Relaxed point defects in Cs4Cd3Mg3Te8 (I222)

Each is one defect in a periodic cell, named by the atoms that it adds and removes. Nearby atoms may have rearranged, and its site needn't be the most stable one. Unless it was free, the lattice is the bulk crystal's, which may come from another functional.

Li in place of one Mg atom (Cd9Cs12LiMg8Te24, charge +1), loosely relaxed in r2SCAN+rVV10:
54
Lattice="0 13.0575 0 9.9931 6.5287 -7.7793 -9.9931 6.5287 -7.7793" pbc="T T T"
Cd -0.007 22.583 -15.503
Te -1.582 14.781 -13.962
Te 1.883 17.848 -13.964
Te -1.881 21.276 -13.867
Te 1.548 24.402 -13.803
Cs -1.883 11.495 -11.798
Cs 1.776 14.668 -11.813
Cs 1.529 21.078 -11.767
Cs -4.92 14.691 -11.701
Cs -1.528 18.038 -11.656
Cs -4.977 21.163 -11.508
Te -1.618 14.75 -9.704
Te -5.138 11.385 -9.456
Te 5.267 14.69 -9.544
Te 1.773 17.83 -9.519
Te 4.679 8.383 -9.418
Te -4.861 17.94 -9.371
Te -1.569 8.421 -9.346
Te 1.572 12.064 -8.795
Mg -0.029 16.308 -8.071
Cd 3.358 15.984 -7.987
Mg -6.631 9.55 -7.861
Cd -3.324 15.998 -7.859
Cd -9.969 6.528 -7.779
Cd -3.124 6.527 -7.779
Cd 3.213 6.528 -7.779
Mg 6.619 9.622 -7.796
Li -0.951 13.044 -7.794
Mg -6.614 13.057 -7.781
Mg 6.683 13.056 -7.779
Mg 6.624 16.491 -7.773
Cd -3.329 10.115 -7.697
Mg -6.631 16.563 -7.708
Cd 3.348 10.129 -7.57
Mg -0.034 9.801 -7.485
Te 1.577 14.053 -6.763
Te -4.869 8.171 -6.193
Te -1.565 17.695 -6.213
Te -5.144 14.732 -6.106
Te 4.691 17.734 -6.146
Te 1.765 8.279 -6.039
Te 5.265 11.419 -6.018
Te -1.624 11.371 -5.861
Cs -4.981 4.947 -4.05
Cs -1.524 8.078 -3.904
Cs -4.927 11.421 -3.862
Cs 1.54 5.026 -3.797
Cs -1.883 14.622 -3.763
Cs 1.765 11.445 -3.748
Te 1.549 1.709 -1.761
Te -1.874 4.84 -1.693
Te 1.879 8.26 -1.6
Te -1.575 11.333 -1.603
Cd -0.007 3.526 -0.057

Li in place of one Mg atom (Cd9Cs12LiMg8Te24, atomic moments summing to 0.6 μB), relaxed in r2SCAN+rVV10:
54
Lattice="0 13.0575 0 9.9931 6.5287 -7.7793 -9.9931 6.5287 -7.7793" pbc="T T T"
Cd 0.008 22.565 -15.539
Te -1.553 14.775 -13.922
Te 1.864 17.888 -13.903
Te -1.854 21.274 -13.872
Te 1.549 24.396 -13.845
Cs -1.796 11.489 -11.688
Cs 4.912 11.468 -11.721
Cs -4.899 14.665 -11.712
Cs 1.764 14.662 -11.707
Cs -1.543 18.036 -11.622
Cs 1.548 21.186 -11.607
Te -1.605 14.768 -9.61
Te 5.245 14.728 -9.486
Te 1.774 17.844 -9.464
Te -1.686 8.345 -9.375
Te 4.821 8.297 -9.433
Te -5.186 11.367 -9.449
Te -4.914 17.937 -9.423
Te 1.514 11.762 -9.076
Cd 3.342 16 -7.853
Mg -0.019 16.339 -7.931
Cd -3.245 6.528 -7.779
Mg -6.66 9.569 -7.806
Mg 6.665 9.598 -7.791
Mg -6.653 13.059 -7.78
Li -0.634 13.058 -7.784
Mg 6.688 13.055 -7.779
Cd -3.36 16.027 -7.85
Mg -6.661 16.546 -7.759
Mg 6.665 16.512 -7.776
Cd -9.978 19.585 -7.78
Cd 3.281 19.583 -7.778
Cd -3.364 10.083 -7.708
Cd 3.339 10.108 -7.709
Mg -0.02 9.778 -7.63
Te 1.512 14.353 -6.486
Te -1.684 17.77 -6.184
Te -4.92 8.173 -6.14
Te 1.766 8.266 -6.098
Te 5.244 11.378 -6.076
Te -5.189 14.752 -6.11
Te 4.823 17.811 -6.129
Te -1.61 11.353 -5.957
Cs 1.551 4.924 -3.952
Cs -1.541 8.082 -3.942
Cs -4.905 11.446 -3.852
Cs 1.759 11.452 -3.857
Cs -1.79 14.626 -3.872
Cs 4.92 14.641 -3.833
Te 1.552 1.714 -1.719
Te -1.846 4.841 -1.689
Te 1.864 8.226 -1.662
Te -1.547 11.335 -1.64
Cd 0.009 3.543 -0.022

Li in place of one Mg atom (Cd24Cs32LiMg23Te64, charge -1), relaxed in r2SCAN+rVV10:
144
Lattice="-13.3241 13.0575 0 13.3241 13.0575 0 0 13.0575 -15.5585" pbc="T T T"
Cd 0.116 16.603 -15.554
Cd -6.654 22.557 -15.554
Mg -3.326 23.037 -15.555
Mg 3.333 23.027 -15.557
Mg 10.029 29.184 -15.553
Cd 6.673 29.676 -15.557
Cd -6.688 26.138 -15.504
Te -1.543 14.766 -13.904
Te -4.797 17.907 -13.878
Te -8.518 21.254 -13.881
Te -1.857 21.27 -13.872
Te 4.799 21.259 -13.882
Te -11.78 24.383 -13.912
Te -5.094 24.371 -13.89
Te 1.56 24.396 -13.897
Te 8.215 24.383 -13.895
Te -8.216 27.841 -13.878
Te -1.562 27.843 -13.904
Te 5.111 27.841 -13.894
Te -4.833 30.953 -13.913
Te 1.859 30.96 -13.886
Te -1.862 34.308 -13.884
Te 1.823 17.981 -13.839
Cs 1.789 14.664 -11.8
Cs -4.865 14.639 -11.71
Cs -1.514 17.992 -11.671
Cs 5.104 17.986 -11.678
Cs -8.442 24.546 -11.739
Cs -1.785 24.543 -11.701
Cs 4.88 24.534 -11.708
Cs 11.544 24.527 -11.723
Cs -4.903 27.693 -11.737
Cs 1.787 27.7 -11.709
Cs -8.206 18 -11.63
Cs -5.127 21.167 -11.627
Cs 1.542 21.181 -11.632
Cs 8.194 21.167 -11.636
Cs -1.554 31.056 -11.635
Cs 1.542 34.219 -11.633
Te 1.475 11.383 -9.455
Te -1.463 14.734 -9.458
Te -4.879 17.855 -9.453
Te 1.474 24.432 -9.456
Te 8.132 24.433 -9.452
Te -1.473 27.793 -9.464
Te 5.197 27.788 -9.475
Te 1.771 30.92 -9.461
Te 5.184 14.735 -9.442
Te 1.784 17.857 -9.421
Te 8.432 17.864 -9.44
Te -8.445 21.322 -9.448
Te -1.78 21.311 -9.437
Te 4.882 21.309 -9.432
Te 11.54 21.318 -9.445
Te -5.193 24.437 -9.45
Mg 0.002 9.599 -7.783
Cd -3.331 10.093 -7.773
Cd 3.329 10.092 -7.775
Mg 0.004 13.059 -7.779
Mg 6.66 13.059 -7.774
Cd -3.331 16.015 -7.785
Cd 3.328 16.021 -7.763
Mg -6.661 16.514 -7.79
Mg -0.001 16.513 -7.773
Mg 6.657 16.518 -7.776
Cd -9.998 19.584 -7.792
Cd -3.333 19.578 -7.779
Cd 3.332 19.584 -7.763
Cd 9.991 19.588 -7.779
Mg -6.663 22.654 -7.778
Mg 0.002 22.654 -7.777
Mg 6.66 22.657 -7.771
Cd -3.331 23.148 -7.773
Cd 3.333 23.149 -7.771
Mg 0.001 26.116 -7.785
Mg 6.657 26.117 -7.78
Cd -3.331 29.084 -7.785
Cd 3.335 29.079 -7.803
Mg 0.006 29.573 -7.787
Te 1.776 8.249 -6.12
Te -1.465 11.377 -6.099
Te 5.193 11.376 -6.096
Te -5.196 14.737 -6.107
Te 1.466 14.731 -6.088
Te 8.138 14.737 -6.102
Te -8.445 17.854 -6.139
Te -1.785 17.852 -6.112
Te 4.89 17.86 -6.099
Te 11.553 17.859 -6.125
Te -4.886 21.306 -6.115
Te 1.778 21.318 -6.103
Te 8.441 21.313 -6.108
Te -1.464 24.438 -6.102
Te 5.19 24.444 -6.098
Te 1.481 27.793 -6.123
Cs 1.556 4.924 -3.882
Cs -1.534 8.106 -3.923
Cs 1.782 11.478 -3.85
Cs 4.878 14.645 -3.851
Cs -5.15 17.991 -3.887
Cs 1.543 17.996 -3.928
Cs 8.216 17.995 -3.922
Cs -8.203 21.178 -3.927
Cs -1.535 21.16 -3.933
Cs 5.121 21.157 -3.927
Cs -4.876 24.542 -3.856
Cs -4.879 11.469 -3.836
Cs -1.793 14.641 -3.85
Cs 11.565 14.639 -3.825
Cs -8.454 14.665 -3.759
Cs 1.783 24.549 -3.82
Te -4.797 8.196 -1.673
Te 1.864 8.207 -1.673
Te -1.552 11.328 -1.664
Te 5.106 11.334 -1.661
Te -11.774 14.785 -1.688
Te -5.12 14.76 -1.655
Te 1.554 14.783 -1.665
Te 8.222 14.785 -1.657
Te -1.861 17.911 -1.682
Te 4.804 17.903 -1.676
Te -8.493 17.979 -1.723
Te -4.803 21.268 -1.683
Te 1.858 21.257 -1.68
Te -1.569 24.373 -1.668
Te -1.827 4.843 -1.647
Te -8.208 11.326 -1.646
Cd -13.299 13.082 -0.055
Mg -3.31 6.521 0.002
Mg 3.33 6.467 0
Cd 0.006 9.485 0.002
Cd 6.657 9.481 0
Mg -9.993 9.985 0
Mg 9.991 9.978 -0.002
Cd -0.004 13.054 0
Cd 6.666 13.053 0
Mg -3.366 16.125 -0.01
Mg 3.332 16.123 -0.001
Li -9.996 16.175 -0.001
Cd -6.78 16.603 -0.009
Cd -0.01 16.618 -0.004
Mg -3.352 19.577 0.001
Mg 3.33 19.585 -0.001
Cd -0.008 22.557 -0.006
